Relaxed structures from a DFT study of NCH2CH2N adsorbed on Al/Ni-terminated NiAl(110)

They can include metastable forms and reference structures, such as a clean host or a free molecule. Learned potentials proposed many of the starting structures, and made any amorphous part.

A slab (Al32C2H4N2Ni32), relaxed in rev-vdW-DF2 with the first 32 atoms held:
72
Lattice="9.9787 0 0 -3.3262 9.408 0 0 0 22.5" pbc="T T F"
Ni 0 0 6
Al 2.495 0 6
Ni 4.989 0 6
Al 7.484 0 6
Al -0.832 2.352 6
Ni 1.663 2.352 6
Al 4.158 2.352 6
Ni 6.652 2.352 6
Ni -1.663 4.704 6
Al 0.832 4.704 6
Ni 3.326 4.704 6
Al 5.821 4.704 6
Al -2.495 7.056 6
Ni 0 7.056 6
Al 2.495 7.056 6
Ni 4.989 7.056 6
Al 0.832 1.176 8.037
Ni 3.326 1.176 8.037
Al 5.821 1.176 8.037
Ni 8.316 1.176 8.037
Ni 0 3.528 8.037
Al 2.495 3.528 8.037
Ni 4.989 3.528 8.037
Al 7.484 3.528 8.037
Al -0.832 5.88 8.037
Ni 1.663 5.88 8.037
Al 4.158 5.88 8.037
Ni 6.653 5.88 8.037
Ni -1.663 8.232 8.037
Al 0.832 8.232 8.037
Ni 3.326 8.232 8.037
Al 5.821 8.232 8.037
Ni 4.994 0.004 10.049
Al 7.494 0.017 10.024
Ni 9.967 0.001 10.027
Ni 1.658 2.348 10.049
Al 9.137 2.335 10.025
Al 4.159 2.365 10.049
Ni 6.664 2.351 10.027
Al 0.817 4.679 10.038
Al 2.509 7.082 10.038
Al -0.833 9.395 10.049
Ni -1.659 4.7 10.06
Ni 3.313 4.731 10.093
Al 5.816 4.711 10.053
Al -2.49 7.049 10.053
Ni 0.013 7.029 10.093
Ni 4.985 7.06 10.06
Ni -0.059 3.454 11.923
Ni 5.079 3.489 11.941
Ni 1.663 5.88 11.891
Ni -1.753 8.271 11.941
Ni 3.385 8.307 11.923
Ni 3.326 1.176 11.968
Ni 8.316 1.176 11.976
Ni 6.652 5.88 11.998
Al 0.826 1.185 12.184
Al 5.827 1.167 12.184
Al 2.541 3.481 12.198
Al 7.501 3.527 12.194
Al 5.804 8.233 12.195
Al 0.785 8.279 12.198
Al -0.863 5.906 12.299
Al 4.189 5.854 12.299
N 2.772 5.027 13.29
N 0.554 6.733 13.29
C 2.062 5.225 14.571
C 1.265 6.536 14.571
H 1.359 4.384 14.726
H 1.968 7.377 14.724
H 2.776 5.223 15.414
H 0.551 6.539 15.414

A slab (Al32C2H4N2Ni32), relaxed in rev-vdW-DF2 with the first 32 atoms held:
72
Lattice="9.9787 0 0 -3.3262 9.408 0 0 0 22.5" pbc="T T F"
Ni 0 0 6
Al 2.495 0 6
Ni 4.989 0 6
Al 7.484 0 6
Al -0.832 2.352 6
Ni 1.663 2.352 6
Al 4.158 2.352 6
Ni 6.652 2.352 6
Ni -1.663 4.704 6
Al 0.832 4.704 6
Ni 3.326 4.704 6
Al 5.821 4.704 6
Al -2.495 7.056 6
Ni 0 7.056 6
Al 2.495 7.056 6
Ni 4.989 7.056 6
Al 0.832 1.176 8.037
Ni 3.326 1.176 8.037
Al 5.821 1.176 8.037
Ni 8.316 1.176 8.037
Ni 0 3.528 8.037
Al 2.495 3.528 8.037
Ni 4.989 3.528 8.037
Al 7.484 3.528 8.037
Al -0.832 5.88 8.037
Ni 1.663 5.88 8.037
Al 4.158 5.88 8.037
Ni 6.653 5.88 8.037
Ni -1.663 8.232 8.037
Al 0.832 8.232 8.037
Ni 3.326 8.232 8.037
Al 5.821 8.232 8.037
Ni 4.999 0.003 10.035
Al 4.166 2.354 10.033
Ni 3.336 4.708 10.011
Al 5.82 4.706 10.043
Al 7.483 7.04 10.026
Al 2.495 7.063 10.034
Ni 4.971 7.065 10.011
Ni 0.035 0.008 10.064
Al 7.497 0.006 10.06
Ni 1.63 2.327 10.112
Al 9.149 2.34 10.053
Ni 6.684 2.362 10.065
Al 0.831 4.693 10.069
Ni 8.311 4.691 10.061
Ni -0.002 7.029 10.062
Al -0.803 9.393 10.052
Ni 1.719 5.907 11.948
Ni 6.588 5.932 11.923
Ni 3.426 1.172 11.963
Ni 8.286 1.189 12.04
Ni 0.082 3.448 12.033
Ni 4.992 3.52 11.973
Ni -1.646 8.153 11.952
Ni 3.334 8.214 11.973
Al 2.557 3.532 12.12
Al 5.816 8.224 12.122
Al 5.857 1.167 12.177
Al 7.409 3.583 12.222
Al -0.829 5.871 12.247
Al 4.159 5.875 12.165
Al 0.851 8.214 12.181
Al 1.034 1.03 12.257
N -0.281 1.868 13.215
N -1.182 4.333 13.288
C -0.577 2.321 14.581
C -0.758 3.86 14.611
H 8.49 1.817 14.943
H 0.203 4.334 14.876
H 0.246 2.041 15.264
H 8.482 4.153 15.38

A slab (Al32C2H4N2Ni32), relaxed in rev-vdW-DF2 with the first 32 atoms held:
72
Lattice="9.9787 0 0 -3.3262 9.408 0 0 0 22.5" pbc="T T F"
Ni 0 0 6
Al 2.495 0 6
Ni 4.989 0 6
Al 7.484 0 6
Al -0.832 2.352 6
Ni 1.663 2.352 6
Al 4.158 2.352 6
Ni 6.652 2.352 6
Ni -1.663 4.704 6
Al 0.832 4.704 6
Ni 3.326 4.704 6
Al 5.821 4.704 6
Al -2.495 7.056 6
Ni 0 7.056 6
Al 2.495 7.056 6
Ni 4.989 7.056 6
Al 0.832 1.176 8.037
Ni 3.326 1.176 8.037
Al 5.821 1.176 8.037
Ni 8.316 1.176 8.037
Ni 0 3.528 8.037
Al 2.495 3.528 8.037
Ni 4.989 3.528 8.037
Al 7.484 3.528 8.037
Al -0.832 5.88 8.037
Ni 1.663 5.88 8.037
Al 4.158 5.88 8.037
Ni 6.653 5.88 8.037
Ni -1.663 8.232 8.037
Al 0.832 8.232 8.037
Ni 3.326 8.232 8.037
Al 5.821 8.232 8.037
Al -0.827 2.341 10.035
Ni 1.666 2.348 10.037
Al 0.834 4.704 10.037
Ni 3.332 4.699 10.042
Ni 8.31 4.713 10.012
Al -2.493 7.056 10.028
Ni -0.009 7.059 10.014
Al 2.508 7.053 10.037
Ni 0.04 0.007 10.076
Al 2.509 0.005 10.07
Ni 4.991 0.001 10.058
Al 4.161 2.344 10.059
Ni 6.649 2.35 10.057
Al 5.822 4.693 10.064
Ni 4.997 7.019 10.075
Al 4.187 9.387 10.061
Ni -0.045 3.531 11.915
Ni 1.648 5.92 11.919
Ni 3.482 1.064 12.016
Ni 8.396 1.148 11.99
Ni 5.138 3.429 11.993
Ni 6.706 5.891 11.953
Ni -1.656 8.176 11.954
Ni 3.382 8.162 11.992
Al 5.931 1.098 12.149
Al 2.45 3.561 12.139
Al 7.543 3.508 12.155
Al -0.807 5.862 12.158
Al 0.873 8.181 12.159
Al 5.862 8.203 12.205
Al 0.871 1.16 12.322
Al 4.189 5.844 12.338
N 2.281 2.014 13.247
N 3.847 4.227 13.254
C 2.719 2.397 14.596
C 3.763 3.588 14.578
H 4.758 3.22 14.881
H 3.149 1.533 15.131
H 1.832 2.725 15.167
H 3.451 4.332 15.332

A slab (Al32C2H4N2Ni32), relaxed in rev-vdW-DF2 with the first 32 atoms held:
72
Lattice="9.9787 0 0 -3.3262 9.408 0 0 0 22.5" pbc="T T F"
Ni 0 0 6
Al 2.495 0 6
Ni 4.989 0 6
Al 7.484 0 6
Al -0.832 2.352 6
Ni 1.663 2.352 6
Al 4.158 2.352 6
Ni 6.652 2.352 6
Ni -1.663 4.704 6
Al 0.832 4.704 6
Ni 3.326 4.704 6
Al 5.821 4.704 6
Al -2.495 7.056 6
Ni 0 7.056 6
Al 2.495 7.056 6
Ni 4.989 7.056 6
Al 0.832 1.176 8.037
Ni 3.326 1.176 8.037
Al 5.821 1.176 8.037
Ni 8.316 1.176 8.037
Ni 0 3.528 8.037
Al 2.495 3.528 8.037
Ni 4.989 3.528 8.037
Al 7.484 3.528 8.037
Al -0.832 5.88 8.037
Ni 1.663 5.88 8.037
Al 4.158 5.88 8.037
Ni 6.653 5.88 8.037
Ni -1.663 8.232 8.037
Al 0.832 8.232 8.037
Ni 3.326 8.232 8.037
Al 5.821 8.232 8.037
Ni 0.027 0.003 10.007
Al 7.509 0.042 9.989
Al 9.139 2.361 10.035
Al 5.803 4.714 10.03
Ni 8.282 4.707 10.032
Al 2.507 7.051 10.04
Ni 1.689 9.388 10.005
Al 2.523 0.009 10.074
Ni 1.68 2.325 10.058
Al 4.14 2.329 10.127
Ni 6.603 2.369 10.067
Al 0.813 4.69 10.053
Ni 3.313 4.734 10.101
Ni 4.972 7.042 10.069
Al 7.473 7.05 10.057
Ni 0.012 7.071 10.072
Ni 8.312 1.217 11.961
Ni -0.065 3.5 11.987
Ni 4.967 3.654 11.989
Ni 6.553 5.881 11.997
Ni -1.648 8.205 11.958
Ni 3.565 8.441 11.958
Ni 1.443 5.627 12.141
Al 0.972 8.095 12.062
Ni 3.218 1.14 12.153
Al 0.788 1.169 12.169
Al 5.815 1.249 12.242
Al 2.462 3.46 12.182
Al 7.441 3.543 12.202
Al -0.948 5.851 12.191
Al 5.909 8.264 12.164
Al 4.022 5.969 12.255
N 2.53 7.094 13.006
N 4.633 0.139 13.225
C 2.417 7.607 14.402
C 1.453 8.867 14.521
H 3.42 7.91 14.747
H 0.46 8.523 14.864
H 2.049 6.813 15.075
H 5.181 0.129 15.301
